Relaxed structures: F-43m BeTe(110) on Pnma LaGaO3(100)

2 cells of BeTe(110) on 1 of LaGaO3(100), with [001] along [001]; the film is strained by −2.4% and −2.6% in the plane and +1.5% along its normal. The learned potential PET-MAD placed the film on the substrate, for up to three pairs of terminations. DFT then relaxed up to 6 Å on each side of the interface, with the rest of the substrate held and the rest of the film rigid, and the same atoms of each slab alone.

The interface (20 Be, 14 Ga, 14 La, 42 O and 20 Te atoms), relaxed in r2SCAN+rVV10:
110
Lattice="5.5103 0 0 0 7.7711 0 0 0 51.84" pbc="T T F"
O 1.032 3.967 6.668
O 1.028 7.688 6.668
La 0.16 1.944 7.515
O 3.164 5.83 7.52
O 2.596 1.939 7.697
Ga 2.615 3.963 7.71
La 0.061 5.83 7.731
Ga 2.613 7.696 7.709
O 4.293 0.219 8.77
O 4.291 3.667 8.766
O 1.589 4.148 9.303
O 1.587 7.505 9.302
La 2.841 1.942 10.224
O 0.347 1.943 10.366
Ga 5.508 3.898 10.384
O 5.153 5.828 10.374
Ga 5.508 7.759 10.384
La 2.749 5.828 10.578
O 4.005 0.286 11.629
O 4.006 3.598 11.628
O 1.233 4.173 11.93
O 1.233 7.484 11.93
La 5.482 1.943 13.034
O 3.137 5.828 13.106
Ga 2.755 0 13.156
O 2.374 1.943 13.206
Ga 2.755 3.886 13.156
La 0.028 5.828 13.278
O 4.277 0.287 14.382
O 4.277 3.599 14.382
O 1.522 4.173 14.675
O 1.522 7.484 14.675
La 2.784 1.943 15.78
Ga 0 0 15.901
Ga 0 3.886 15.901
O 5.129 5.828 15.852
O 0.382 1.943 15.951
La 2.727 5.828 16.023
O 3.988 0.287 17.128
O 3.988 3.599 17.128
O 1.233 4.173 17.421
O 1.233 7.484 17.421
La 5.482 1.943 18.525
Ga 2.755 0 18.647
Ga 2.755 3.886 18.647
O 3.137 5.828 18.597
O 2.374 1.943 18.697
La 0.028 5.828 18.769
O 4.299 0.247 19.837
O 4.299 3.639 19.837
O 1.539 4.132 20.212
O 1.539 7.525 20.212
La 2.771 1.943 21.24
O 5.208 5.829 21.327
Ga 5.507 0.004 21.41
O 0.332 1.943 21.441
Ga 5.507 3.882 21.41
La 2.767 5.829 21.456
O 3.932 0.216 22.51
O 3.932 3.67 22.51
O 1.046 4.12 23.142
O 1.046 7.538 23.141
O 2.376 1.943 23.798
O 2.996 5.829 23.839
Ga 2.742 0.044 24.004
Ga 2.742 3.842 24.004
La 5.414 1.943 24.073
La 5.302 5.829 24.339
O 4.129 0.135 25.305
O 4.129 3.754 25.305
Be 3.386 0.096 26.694
Be 3.386 3.795 26.694
Te 1.883 5.832 26.836
Te 1.753 1.946 26.862
Te 4.619 0.005 28.83
Te 4.62 3.887 28.83
Be 0.515 1.946 28.914
Be 0.529 5.832 28.863
Te 1.877 1.946 30.893
Be 3.274 3.894 30.86
Te 1.863 5.832 30.879
Be 3.274 7.769 30.861
Te 4.618 0.005 32.89
Be 0.515 1.946 32.891
Te 4.618 3.891 32.89
Be 0.515 5.832 32.891
Be 3.27 0.003 34.916
Te 1.863 1.948 34.915
Be 3.27 3.889 34.916
Te 1.863 5.834 34.915
Te 4.618 0.005 36.94
Be 0.515 1.946 36.941
Te 4.618 3.891 36.94
Be 0.515 5.832 36.941
Be 3.27 0.003 38.967
Te 1.863 1.948 38.966
Be 3.27 3.889 38.967
Te 1.863 5.834 38.966
Te 4.605 0.006 40.994
Be 0.501 1.948 40.957
Te 4.605 3.892 40.994
Be 0.501 5.834 40.957
Te 1.859 1.95 42.969
Te 1.859 5.836 42.969
Be 3.281 0.007 43.074
Be 3.281 3.893 43.074
Be 0.089 1.947 44.539
Be 0.089 5.833 44.539
Te 4.479 0.005 45.205
Te 4.479 3.89 45.205

The strained slab of F-43m BeTe(110) alone (20 Be and 20 Te atoms), relaxed in r2SCAN+rVV10:
40
Lattice="5.5103 0 0 0 7.7711 0 0 0 32" pbc="T T F"
Te 1.722 1.947 6.71
Te 1.722 5.832 6.71
Be 2.857 0.004 7.37
Be 2.857 3.89 7.369
Be 0.519 5.833 8.85
Te 4.609 0.005 8.948
Be 0.519 1.948 8.85
Te 4.61 3.89 8.948
Te 1.839 1.948 10.925
Te 1.839 5.833 10.925
Be 3.253 0.005 10.967
Be 3.253 3.891 10.967
Te 4.61 0.006 12.963
Be 0.507 1.947 12.964
Te 4.61 3.892 12.963
Be 0.507 5.832 12.964
Be 3.262 0.004 14.989
Te 1.855 1.949 14.988
Be 3.262 3.889 14.989
Te 1.855 5.834 14.988
Te 4.61 0.006 17.014
Be 0.507 1.947 17.015
Te 4.61 3.892 17.014
Be 0.507 5.832 17.015
Be 3.262 0.004 19.04
Te 1.855 1.949 19.039
Be 3.262 3.889 19.04
Te 1.855 5.834 19.039
Be 0.493 1.949 21.031
Be 0.493 5.835 21.031
Te 4.597 0.007 21.067
Te 4.597 3.892 21.067
Te 1.85 1.951 23.042
Te 1.85 5.837 23.042
Be 3.273 0.008 23.148
Be 3.273 3.894 23.148
Be 0.081 1.948 24.612
Be 0.081 5.834 24.612
Te 4.471 0.005 25.278
Te 4.471 3.891 25.278

The interface (20 Be, 14 Ga, 14 La, 42 O and 20 Te atoms), relaxed in r2SCAN+rVV10:
110
Lattice="5.5103 0 0 0 7.7711 0 0 0 53.76" pbc="T T F"
O 4.745 7.749 7.441
O 1.026 3.901 7.487
O 2.537 1.768 8.395
O 2.949 5.832 8.434
Ga 3.117 7.728 8.423
La 0.128 1.846 8.47
Ga 2.582 3.889 8.507
La 0.034 5.755 8.524
O 4.255 3.638 9.452
O 1.3 7.517 9.823
O 4.018 0.18 10.045
O 1.591 4.049 10.135
La 2.779 1.924 11.129
O 0.307 1.94 11.22
Ga 0.008 3.883 11.249
O 5.134 5.769 11.167
Ga 5.49 7.729 11.239
La 2.716 5.895 11.282
O 3.98 3.593 12.421
O 4.046 0.281 12.57
O 1.233 4.173 12.749
O 1.233 7.484 12.749
La 5.482 1.943 13.853
O 3.137 5.828 13.925
Ga 2.755 0 13.975
O 2.374 1.943 14.025
Ga 2.755 3.886 13.975
La 0.028 5.828 14.097
O 4.277 0.287 15.201
O 4.277 3.599 15.201
O 1.522 4.173 15.494
O 1.522 7.484 15.494
La 2.784 1.943 16.599
Ga 0 0 16.721
Ga 0 3.886 16.721
O 5.129 5.828 16.671
O 0.382 1.943 16.77
La 2.727 5.828 16.842
O 3.988 0.287 17.947
O 3.988 3.599 17.947
O 1.233 4.173 18.24
O 1.233 7.484 18.24
La 5.482 1.943 19.344
O 3.137 5.828 19.416
Ga 2.755 0 19.466
O 2.374 1.943 19.516
Ga 2.755 3.886 19.466
La 0.028 5.828 19.588
O 4.37 3.66 20.59
O 4.138 0.248 20.883
O 1.406 7.523 20.857
O 1.58 4.141 21.049
La 2.751 1.931 22.118
Ga 0.057 0.035 22.242
Ga 0.013 3.907 22.218
La 2.775 5.888 22.242
O 5.229 5.875 22.211
O 0.318 1.972 22.277
O 3.864 3.744 23.142
O 1.524 7.634 23.493
O 4.365 0.205 23.927
O 1.134 4.152 23.912
Ga 2.906 3.928 24.727
O 2.52 2.04 24.758
O 3.038 5.861 24.761
Ga 2.731 0.056 24.961
La 0.155 1.95 25.004
La 0.021 5.97 25.093
O 4.516 3.854 25.783
O 1.355 7.726 26.267
Be 4.02 3.804 27.223
Be 1.973 7.693 27.715
Te 3.814 1.615 27.879
Te 3.753 5.932 28
Te 0.964 3.779 29.795
Te 0.948 7.67 29.949
Be 5.085 1.853 30.023
Be 5.076 5.702 30.05
Be 2.217 3.783 31.897
Te 3.667 1.859 31.962
Te 3.665 5.71 31.985
Be 2.309 7.671 31.968
Be 5.024 1.839 33.972
Te 0.92 3.784 33.971
Be 5.024 5.725 33.972
Te 0.92 7.67 33.971
Te 3.675 1.841 35.997
Be 2.268 3.782 35.998
Te 3.675 5.727 35.997
Be 2.268 7.668 35.998
Be 5.024 1.839 38.023
Te 0.92 3.784 38.022
Be 5.024 5.725 38.023
Te 0.92 7.67 38.022
Te 3.675 1.841 40.047
Be 2.268 3.782 40.048
Te 3.675 5.727 40.047
Be 2.268 7.668 40.048
Be 5.038 1.842 42.039
Be 5.038 5.727 42.039
Te 0.934 3.785 42.076
Te 0.934 7.67 42.076
Te 3.68 1.843 44.051
Te 3.68 5.729 44.051
Be 2.257 3.786 44.156
Be 2.257 7.672 44.156
Be 5.45 1.841 45.621
Be 5.45 5.726 45.621
Te 1.059 3.784 46.287
Te 1.059 7.669 46.287
